Relaxed structures: Pnma NiGe(101) on Pm-3m CsPbCl3(110)

5 cells of NiGe(101) on 3 of CsPbCl3(110), with [10-1] along [1-10]; the film is strained by +1.3% and −1.5% in the plane and +0.6% along its normal. The learned potential PET-MAD placed the film on the substrate, for up to three pairs of terminations. DFT then relaxed up to 6 Å on each side of the interface, with the rest of the substrate held and the rest of the film rigid, and the same atoms of each slab alone.

The interface (45 Cl, 15 Cs, 60 Ge, 60 Ni and 15 Pb atoms), relaxed in r2SCAN+rVV10:
195
Lattice="0 7.9551 0 -16.8754 0 0 0 0 43.2" pbc="T T F"
Cl -14.07 6.743 6.534
Cl -8.445 6.743 6.534
Cl -2.82 6.743 6.534
Pb -14.071 4.307 7.628
Pb -8.446 4.307 7.628
Pb -2.821 4.307 7.628
Cs -11.255 0.031 8.135
Cs -5.63 0.031 8.135
Cs -0.005 0.031 8.135
Cl -11.253 4.157 8.06
Cl -5.628 4.157 8.06
Cl -0.002 4.157 8.06
Cl -14.071 1.853 9.547
Cl -8.446 1.853 9.547
Cl -2.82 1.853 9.547
Cl -14.06 5.548 10.011
Cl -8.435 5.548 10.011
Cl -2.81 5.548 10.011
Pb -14.063 0 11.689
Cl -11.25 0 11.689
Pb -8.438 0 11.689
Cl -5.625 0 11.689
Pb -2.813 0 11.689
Cl 0 0 11.689
Cs -11.25 3.978 11.689
Cs -5.625 3.978 11.689
Cs 0 3.978 11.689
Cl -14.063 1.989 13.678
Cl -8.438 1.989 13.678
Cl -2.813 1.989 13.678
Cl -14.063 5.966 13.678
Cl -8.438 5.966 13.678
Cl -2.813 5.966 13.678
Cs -11.25 0 15.667
Cs -5.625 0 15.667
Cs 0 0 15.667
Pb -14.063 3.978 15.667
Cl -11.25 3.978 15.667
Pb -8.438 3.978 15.667
Cl -5.625 3.978 15.667
Pb -2.813 3.978 15.667
Cl 0 3.978 15.667
Cl -14.063 1.989 17.656
Cl -8.438 1.989 17.656
Cl -2.813 1.989 17.656
Cl -14.063 5.966 17.656
Cl -8.438 5.966 17.656
Cl -2.813 5.966 17.656
Pb -14.063 0 19.645
Cl -11.25 0 19.645
Pb -8.438 0 19.645
Cl -5.625 0 19.645
Pb -2.813 0 19.645
Cl 0 0 19.645
Cs -11.25 3.978 19.645
Cs -5.625 3.978 19.645
Cs 0 3.978 19.645
Cl -2.615 5.647 21.308
Cl -14.044 5.713 21.424
Cl -8.737 5.782 21.502
Cl -2.666 1.971 21.757
Cl -8.541 1.913 21.899
Cl -14.048 1.774 22.031
Cs -5.509 0.502 22.905
Cl -5.692 4.276 22.894
Cs -0.105 7.871 23.044
Cs -11.173 7.777 23.123
Pb -3.132 4.01 23.913
Pb -8.213 3.98 23.963
Pb -14.137 3.868 24.065
Cl -0.277 3.746 24.152
Cl -11.147 3.801 24.153
Cl -3.024 6.785 24.422
Cl -7.581 6.836 24.847
Cl -14.212 6.857 24.833
Ge -15.894 1.432 26.541
Ge -12.544 1.425 26.521
Ge -9.208 1.43 26.48
Ge -2.385 1.438 26.5
Ge -5.782 1.465 26.508
Ni -10.88 3.118 26.464
Ni -7.52 3.093 26.51
Ni -4.051 3.102 26.504
Ni -0.706 3.117 26.467
Ni -15.741 7.061 26.545
Ni -12.701 7.061 26.535
Ni -9.059 7.064 26.534
Ni -5.976 7.071 26.526
Ni -2.435 7.088 26.519
Ni -14.21 3.093 26.592
Ge -5.792 4.689 26.991
Ge -15.847 4.707 27.115
Ge -12.594 4.72 27.114
Ge -9.154 4.712 27.125
Ge -2.439 4.725 27.142
Ge -10.871 6.776 27.926
Ge -4.177 6.742 27.994
Ge -0.678 6.77 27.962
Ge -14.219 6.705 28.216
Ge -7.502 6.708 28.186
Ge -10.862 2.099 28.617
Ge -0.72 2.08 28.624
Ge -14.214 2.046 28.729
Ge -7.485 2.061 28.67
Ge -4.12 2.069 28.662
Ni -12.516 0.396 28.841
Ni -9.189 0.415 28.818
Ni -5.809 0.395 28.83
Ni -2.427 0.396 28.782
Ni -10.874 4.414 28.825
Ni -0.701 4.402 28.829
Ni -15.908 0.399 28.852
Ni -7.432 4.381 28.874
Ni -4.164 4.391 28.863
Ni -14.222 4.37 28.951
Ni -15.929 2.703 30.323
Ni -12.524 2.706 30.323
Ni -9.179 2.702 30.302
Ni -5.795 2.703 30.32
Ni -2.415 2.695 30.294
Ni -10.845 6.722 30.311
Ni -4.103 6.725 30.342
Ni -0.741 6.721 30.318
Ge -2.421 5.025 30.432
Ni -7.492 6.727 30.449
Ge -15.938 5.034 30.483
Ge -12.516 5.035 30.487
Ge -9.176 5.022 30.451
Ge -5.786 5.035 30.494
Ni -14.224 6.729 30.471
Ge -15.935 0.348 31.15
Ge -2.417 0.339 31.111
Ge -12.523 0.355 31.146
Ge -9.181 0.358 31.135
Ge -5.785 0.357 31.14
Ge -14.231 2.431 31.972
Ge -10.856 2.431 31.972
Ge -7.481 2.431 31.972
Ge -4.106 2.431 31.972
Ge -0.731 2.431 31.972
Ni -15.918 4.01 32.725
Ni -12.543 4.01 32.725
Ni -9.168 4.01 32.725
Ni -5.793 4.01 32.725
Ni -2.417 4.01 32.725
Ge -14.231 5.699 32.666
Ge -10.856 5.699 32.666
Ge -7.481 5.699 32.666
Ge -4.106 5.699 32.666
Ge -0.731 5.699 32.666
Ni -14.23 0.07 32.783
Ni -10.855 0.07 32.783
Ni -7.48 0.07 32.783
Ni -4.105 0.07 32.783
Ni -0.73 0.07 32.783
Ni -14.228 2.323 34.261
Ni -10.853 2.323 34.261
Ni -7.478 2.323 34.261
Ni -4.103 2.323 34.261
Ni -0.728 2.323 34.261
Ni -15.919 6.267 34.26
Ni -12.544 6.267 34.26
Ni -9.169 6.267 34.26
Ni -5.794 6.267 34.26
Ni -2.419 6.267 34.26
Ge -15.916 0.671 34.426
Ge -12.541 0.671 34.426
Ge -9.165 0.671 34.426
Ge -5.79 0.671 34.426
Ge -2.415 0.671 34.426
Ge -15.915 3.928 35.046
Ge -12.54 3.928 35.046
Ge -9.165 3.928 35.046
Ge -5.79 3.928 35.046
Ge -2.415 3.928 35.046
Ge -14.232 5.966 36.101
Ge -10.856 5.966 36.101
Ge -7.481 5.966 36.101
Ge -4.106 5.966 36.101
Ge -0.731 5.966 36.101
Ni -14.226 3.645 36.55
Ni -10.851 3.645 36.55
Ni -7.476 3.645 36.55
Ni -4.101 3.645 36.55
Ni -0.726 3.645 36.55
Ni -15.921 7.626 36.505
Ni -12.546 7.626 36.505
Ni -9.17 7.626 36.505
Ni -5.795 7.626 36.505
Ni -2.42 7.626 36.505
Ge -14.23 1.333 36.68
Ge -10.855 1.333 36.68
Ge -7.48 1.333 36.68
Ge -4.105 1.333 36.68
Ge -0.73 1.333 36.68

The strained slab of Pnma NiGe(101) alone (60 Ge and 60 Ni atoms), relaxed in r2SCAN+rVV10:
120
Lattice="0 7.9551 0 -16.8754 0 0 0 0 24" pbc="T T F"
Ge -15.916 1.36 6.896
Ge -12.542 1.36 6.896
Ge -9.166 1.36 6.897
Ge -5.792 1.359 6.895
Ge -2.416 1.361 6.897
Ni -14.229 3.022 7.039
Ni -10.855 3.023 7.039
Ni -7.477 3.022 7.039
Ni -4.106 3.022 7.039
Ni -0.727 3.023 7.039
Ni -15.916 7.013 7.014
Ni -12.542 7.013 7.014
Ni -9.165 7.013 7.014
Ni -5.792 7.012 7.014
Ni -2.416 7.013 7.014
Ge -15.915 4.683 7.464
Ge -12.542 4.683 7.463
Ge -9.165 4.682 7.464
Ge -5.792 4.683 7.463
Ge -2.417 4.682 7.464
Ge -14.229 6.694 8.499
Ge -10.854 6.693 8.497
Ge -7.479 6.693 8.499
Ge -4.104 6.693 8.498
Ge -0.728 6.693 8.498
Ge -14.229 2.021 9.122
Ge -10.854 2.023 9.123
Ge -7.479 2.021 9.122
Ge -4.104 2.022 9.123
Ge -0.729 2.022 9.123
Ni -15.917 0.37 9.302
Ni -12.54 0.37 9.302
Ni -9.168 0.37 9.302
Ni -5.79 0.37 9.302
Ni -2.416 0.37 9.302
Ni -14.229 4.364 9.308
Ni -10.855 4.365 9.308
Ni -7.477 4.364 9.308
Ni -4.106 4.365 9.308
Ni -0.727 4.365 9.308
Ni -15.916 2.669 10.772
Ni -12.542 2.669 10.772
Ni -9.166 2.669 10.772
Ni -5.792 2.669 10.772
Ni -2.416 2.669 10.772
Ni -14.229 6.689 10.832
Ni -10.853 6.689 10.831
Ni -7.479 6.689 10.832
Ni -4.103 6.689 10.831
Ni -0.729 6.689 10.831
Ge -15.916 4.997 10.905
Ge -12.541 4.997 10.905
Ge -9.166 4.996 10.904
Ge -5.791 4.997 10.906
Ge -2.416 4.996 10.904
Ge -15.916 0.312 11.589
Ge -12.541 0.312 11.589
Ge -9.166 0.312 11.59
Ge -5.791 0.312 11.589
Ge -2.416 0.312 11.59
Ge -14.229 2.392 12.419
Ge -10.854 2.392 12.419
Ge -7.479 2.392 12.419
Ge -4.104 2.392 12.419
Ge -0.729 2.392 12.419
Ge -14.229 5.66 13.113
Ge -10.854 5.66 13.113
Ge -7.479 5.66 13.113
Ge -4.104 5.66 13.113
Ge -0.729 5.66 13.113
Ni -14.229 0.031 13.23
Ni -10.853 0.031 13.23
Ni -7.478 0.031 13.23
Ni -4.103 0.031 13.23
Ni -0.728 0.031 13.23
Ni -15.916 3.972 13.172
Ni -12.541 3.972 13.172
Ni -9.166 3.972 13.172
Ni -5.791 3.972 13.172
Ni -2.416 3.972 13.172
Ni -14.226 2.284 14.708
Ni -10.851 2.284 14.708
Ni -7.476 2.284 14.708
Ni -4.101 2.284 14.708
Ni -0.726 2.284 14.708
Ni -15.917 6.229 14.707
Ni -12.542 6.229 14.707
Ni -9.167 6.229 14.707
Ni -5.792 6.229 14.707
Ni -2.417 6.229 14.707
Ge -15.914 0.632 14.873
Ge -12.539 0.632 14.873
Ge -9.164 0.632 14.873
Ge -5.788 0.632 14.873
Ge -2.413 0.632 14.873
Ge -15.913 3.889 15.493
Ge -12.538 3.889 15.493
Ge -9.163 3.889 15.493
Ge -5.788 3.889 15.493
Ge -2.413 3.889 15.493
Ge -14.229 5.928 16.548
Ge -10.854 5.928 16.548
Ge -7.479 5.928 16.548
Ge -4.104 5.928 16.548
Ge -0.729 5.928 16.548
Ni -14.224 3.607 16.996
Ni -10.849 3.607 16.996
Ni -7.474 3.607 16.996
Ni -4.099 3.607 16.996
Ni -0.724 3.607 16.996
Ni -15.919 7.588 16.952
Ni -12.543 7.588 16.952
Ni -9.168 7.588 16.952
Ni -5.793 7.588 16.952
Ni -2.418 7.588 16.952
Ge -14.228 1.294 17.127
Ge -10.853 1.294 17.127
Ge -7.478 1.294 17.127
Ge -4.103 1.294 17.127
Ge -0.728 1.294 17.127

The interface (45 Cl, 15 Cs, 60 Ge, 60 Ni and 15 Pb atoms), relaxed in r2SCAN+rVV10:
195
Lattice="0 7.9551 0 -16.8754 0 0 0 0 44.8" pbc="T T F"
Cl -14.07 6.743 7.131
Cl -8.445 6.743 7.131
Cl -2.82 6.743 7.131
Pb -14.071 4.307 8.225
Pb -8.446 4.307 8.225
Pb -2.821 4.307 8.225
Cs -11.255 0.031 8.732
Cs -5.63 0.031 8.732
Cs -0.005 0.031 8.732
Cl -11.253 4.157 8.657
Cl -5.628 4.157 8.657
Cl -0.002 4.157 8.657
Cl -14.071 1.853 10.144
Cl -8.446 1.853 10.144
Cl -2.82 1.853 10.144
Cl -14.06 5.548 10.608
Cl -8.435 5.548 10.608
Cl -2.81 5.548 10.608
Pb -14.063 0 12.286
Cl -11.25 0 12.286
Pb -8.438 0 12.286
Cl -5.625 0 12.286
Pb -2.813 0 12.286
Cl 0 0 12.286
Cs -11.25 3.978 12.286
Cs -5.625 3.978 12.286
Cs 0 3.978 12.286
Cl -14.063 1.989 14.275
Cl -8.438 1.989 14.275
Cl -2.813 1.989 14.275
Cl -14.063 5.966 14.275
Cl -8.438 5.966 14.275
Cl -2.813 5.966 14.275
Cs -11.25 0 16.264
Cs -5.625 0 16.264
Cs 0 0 16.264
Pb -14.063 3.978 16.264
Cl -11.25 3.978 16.264
Pb -8.438 3.978 16.264
Cl -5.625 3.978 16.264
Pb -2.813 3.978 16.264
Cl 0 3.978 16.264
Cl -14.063 1.989 18.253
Cl -8.438 1.989 18.253
Cl -2.813 1.989 18.253
Cl -14.063 5.966 18.253
Cl -8.438 5.966 18.253
Cl -2.813 5.966 18.253
Pb -14.063 0 20.242
Cl -11.25 0 20.242
Pb -8.438 0 20.242
Cl -5.625 0 20.242
Pb -2.813 0 20.242
Cl 0 0 20.242
Cs -11.25 3.978 20.242
Cs -5.625 3.978 20.242
Cs 0 3.978 20.242
Cl -14.061 5.656 21.957
Cl -8.463 5.719 21.996
Cl -2.777 5.721 21.999
Cl -2.665 1.886 22.437
Cl -14.053 1.75 22.535
Cl -8.556 1.876 22.453
Cs -5.6 0.351 23.607
Cl -5.617 3.96 23.681
Cs -11.154 7.63 23.689
Cs -0.069 7.621 23.687
Cl -16.873 4.062 23.767
Cl -11.235 4.069 23.766
Pb -14.054 3.926 24.304
Pb -8.41 3.996 24.347
Pb -2.823 3.991 24.344
Cl -14.039 6.849 25.441
Cl -7.885 6.807 25.443
Cl -3.295 6.811 25.438
Ge -10.679 1.748 26.827
Ge -0.474 1.749 26.828
Ge -7.36 2.038 26.773
Ge -3.777 2.038 26.772
Ge -14.006 2.085 26.789
Ge -10.676 5.327 27.333
Ge -0.467 5.327 27.331
Ge -14.009 4.953 27.538
Ni -15.927 3.488 27.612
Ni -12.092 3.491 27.613
Ni -9.249 3.5 27.575
Ni -5.569 3.467 27.593
Ni -1.893 3.502 27.582
Ge -7.354 5.018 27.563
Ge -3.787 5.02 27.565
Ni -7.373 7.531 27.58
Ni -3.766 7.534 27.581
Ni -14.006 7.561 27.617
Ni -10.642 7.559 27.767
Ni -0.505 7.558 27.766
Ge -5.571 0.19 28.971
Ni -5.571 5.814 29.034
Ni -14.01 1.917 29.129
Ni -7.29 1.89 29.107
Ni -3.852 1.89 29.106
Ni -15.659 5.821 29.084
Ni -12.359 5.821 29.084
Ni -8.981 5.823 29.097
Ni -2.16 5.824 29.099
Ge -15.646 0.198 29.167
Ge -12.372 0.199 29.171
Ge -8.93 0.196 29.2
Ge -2.212 0.197 29.203
Ni -10.644 1.882 29.201
Ni -0.497 1.881 29.203
Ge -5.571 3.44 29.853
Ge -15.709 3.482 29.885
Ge -12.308 3.481 29.886
Ge -8.969 3.483 29.868
Ge -2.173 3.482 29.872
Ge -14.009 5.56 30.746
Ge -10.659 5.576 30.731
Ge -7.244 5.567 30.713
Ge -3.898 5.567 30.714
Ge -0.483 5.576 30.731
Ge -14.009 0.882 31.381
Ge -10.632 0.863 31.388
Ge -7.251 0.875 31.35
Ge -3.893 0.875 31.351
Ge -0.511 0.863 31.389
Ni -14.009 3.201 31.54
Ni -7.253 3.203 31.526
Ni -3.89 3.202 31.526
Ni -8.936 7.139 31.505
Ni -2.206 7.138 31.505
Ni -15.686 7.151 31.506
Ni -12.332 7.151 31.506
Ni -5.572 7.156 31.475
Ni -10.632 3.194 31.552
Ni -0.508 3.194 31.553
Ni -15.698 1.485 33.006
Ni -12.323 1.485 33.006
Ni -8.947 1.485 33.006
Ni -5.572 1.485 33.006
Ni -2.197 1.485 33.006
Ni -14.007 5.499 33.061
Ni -10.632 5.499 33.061
Ni -7.256 5.499 33.061
Ni -3.881 5.499 33.061
Ni -0.506 5.499 33.061
Ge -15.695 3.815 33.151
Ge -12.32 3.815 33.151
Ge -8.945 3.815 33.151
Ge -5.57 3.815 33.151
Ge -2.195 3.815 33.151
Ge -15.697 7.077 33.824
Ge -12.322 7.077 33.824
Ge -8.946 7.077 33.824
Ge -5.571 7.077 33.824
Ge -2.196 7.077 33.824
Ge -14.011 1.212 34.673
Ge -10.636 1.212 34.673
Ge -7.261 1.212 34.673
Ge -3.886 1.212 34.673
Ge -0.511 1.212 34.673
Ge -14.011 4.492 35.346
Ge -10.636 4.492 35.346
Ge -7.261 4.492 35.346
Ge -3.886 4.492 35.346
Ge -0.511 4.492 35.346
Ni -15.699 2.792 35.363
Ni -12.324 2.792 35.363
Ni -8.948 2.792 35.363
Ni -5.574 2.792 35.363
Ni -2.198 2.792 35.363
Ni -14.01 6.843 35.495
Ni -10.635 6.843 35.495
Ni -7.26 6.843 35.495
Ni -3.885 6.843 35.495
Ni -0.51 6.843 35.495
Ni -15.697 5.159 36.803
Ni -12.322 5.159 36.803
Ni -8.947 5.159 36.803
Ni -5.572 5.159 36.803
Ni -2.197 5.159 36.803
Ni -14.009 1.253 36.965
Ni -10.633 1.253 36.965
Ni -7.258 1.253 36.965
Ni -3.883 1.253 36.965
Ni -0.508 1.253 36.965
Ge -15.696 7.496 37.132
Ge -12.32 7.496 37.132
Ge -8.945 7.496 37.132
Ge -5.57 7.496 37.132
Ge -2.195 7.496 37.132
Ge -15.7 2.928 37.7
Ge -12.325 2.928 37.7
Ge -8.95 2.928 37.7
Ge -5.575 2.928 37.7
Ge -2.2 2.928 37.7

The strained slab of Pnma NiGe(101) alone (60 Ge and 60 Ni atoms), relaxed in r2SCAN+rVV10:
120
Lattice="0 7.9551 0 -16.8754 0 0 0 0 24" pbc="T T F"
Ge -14.268 1.746 6.564
Ge -6.745 1.684 6.572
Ge -3.659 1.683 6.594
Ge -0.405 1.86 6.611
Ge -9.354 1.226 6.692
Ge -7.196 5.063 7.106
Ge -0.51 5.078 7.142
Ge -3.832 5.228 7.127
Ge -14.091 5.354 7.062
Ge -10.713 4.907 7.204
Ni -12.754 3.549 7.346
Ni -5.349 3.455 7.331
Ni -2.294 3.452 7.35
Ni -8.877 3.415 7.375
Ni -15.564 3.53 7.355
Ni -7.34 7.451 7.458
Ni -3.856 7.488 7.527
Ni -0.494 7.486 7.495
Ni -14.07 7.575 7.495
Ni -10.505 7.288 7.555
Ni -8.899 5.683 8.788
Ni -15.742 5.819 8.823
Ni -12.305 5.823 8.797
Ni -5.586 5.789 8.779
Ni -2.142 5.798 8.811
Ge -12.269 0.195 8.855
Ge -5.598 0.156 8.932
Ni -10.53 1.797 8.864
Ni -7.301 1.826 8.914
Ni -14 1.864 8.935
Ge -15.724 0.203 8.986
Ge -2.166 0.175 8.965
Ni -3.875 1.852 8.96
Ni -0.527 1.903 8.96
Ge -8.905 0.043 9.097
Ge -12.28 3.415 9.562
Ge -8.953 3.436 9.641
Ge -5.585 3.443 9.599
Ge -15.678 3.481 9.631
Ge -2.211 3.478 9.633
Ge -13.993 5.548 10.45
Ge -10.638 5.525 10.46
Ge -7.238 5.514 10.479
Ge -3.876 5.547 10.454
Ge -0.504 5.549 10.497
Ge -10.647 0.831 11.132
Ge -13.993 0.852 11.135
Ge -7.246 0.821 11.165
Ge -3.89 0.846 11.152
Ge -0.506 0.844 11.169
Ni -13.974 3.184 11.274
Ni -10.649 3.158 11.278
Ni -7.252 3.152 11.284
Ni -3.901 3.179 11.283
Ni -0.502 3.179 11.288
Ni -15.675 7.118 11.266
Ni -12.327 7.114 11.258
Ni -8.947 7.077 11.293
Ni -5.556 7.102 11.264
Ni -2.205 7.12 11.266
Ni -15.695 1.456 12.765
Ni -12.32 1.456 12.765
Ni -8.945 1.456 12.765
Ni -5.57 1.456 12.765
Ni -2.195 1.456 12.765
Ni -14.004 5.469 12.82
Ni -10.629 5.469 12.82
Ni -7.254 5.469 12.82
Ni -3.879 5.469 12.82
Ni -0.504 5.469 12.82
Ge -15.693 3.786 12.91
Ge -12.318 3.786 12.91
Ge -8.943 3.786 12.91
Ge -5.568 3.786 12.91
Ge -2.192 3.786 12.91
Ge -15.694 7.048 13.583
Ge -12.319 7.048 13.583
Ge -8.944 7.048 13.583
Ge -5.569 7.048 13.583
Ge -2.194 7.048 13.583
Ge -14.009 1.182 14.432
Ge -10.634 1.182 14.432
Ge -7.259 1.182 14.432
Ge -3.884 1.182 14.432
Ge -0.509 1.182 14.432
Ni -15.696 2.762 15.122
Ni -12.321 2.762 15.122
Ni -8.946 2.762 15.122
Ni -5.571 2.762 15.122
Ni -2.196 2.762 15.122
Ge -14.009 4.462 15.105
Ge -10.634 4.462 15.105
Ge -7.258 4.462 15.105
Ge -3.884 4.462 15.105
Ge -0.508 4.462 15.105
Ni -14.008 6.813 15.254
Ni -10.633 6.813 15.254
Ni -7.257 6.813 15.254
Ni -3.882 6.813 15.254
Ni -0.507 6.813 15.254
Ni -15.695 5.13 16.562
Ni -12.32 5.13 16.562
Ni -8.945 5.13 16.562
Ni -5.57 5.13 16.562
Ni -2.195 5.13 16.562
Ni -14.006 1.223 16.724
Ni -10.631 1.223 16.724
Ni -7.256 1.223 16.724
Ni -3.881 1.223 16.724
Ni -0.506 1.223 16.724
Ge -15.693 7.466 16.891
Ge -12.318 7.466 16.891
Ge -8.943 7.466 16.891
Ge -5.568 7.466 16.891
Ge -2.193 7.466 16.891
Ge -15.698 2.899 17.459
Ge -12.323 2.899 17.459
Ge -8.948 2.899 17.459
Ge -5.573 2.899 17.459
Ge -2.198 2.899 17.459
